Relaxed crystal structures

AlGeTe3 (P-31m), relaxed in r2SCAN+D4:
{"group": "P-31m", "cell": {"a": 6.937, "c": 7.229}, "sites": [["Al", "2c", "1/3", "2/3", 0], ["Ge", "2e", 0, 0, 0.1648], ["Te", "6k", 0.3623, 0, 0.2445]]}

AlGeTe3 (R-3), relaxed in r2SCAN+D4:
{"group": "R-3", "cell": {"a": 6.936, "c": 21.443}, "sites": [["Al", "6c", 0, 0, 0.3337], ["Ge", "6c", 0, 0, 0.0557], ["Te", "18f", 0.3638, 0.0016, 0.0823]]}

GeCl (R-3m), relaxed in r2SCAN+D4:
{"group": "R-3m", "cell": {"a": 4.092, "c": 23.451}, "sites": [["Ge", "6c", 0, 0, 0.1814], ["Cl", "6c", 0, 0, 0.2735]]}

GaGeTe (R-3m), relaxed in r2SCAN+D4:
{"group": "R-3m", "cell": {"a": 4.052, "c": 35.239}, "sites": [["Ga", "6c", 0, 0, 0.2468], ["Ge", "6c", 0, 0, 0.178], ["Te", "6c", 0, 0, 0.3841]]}
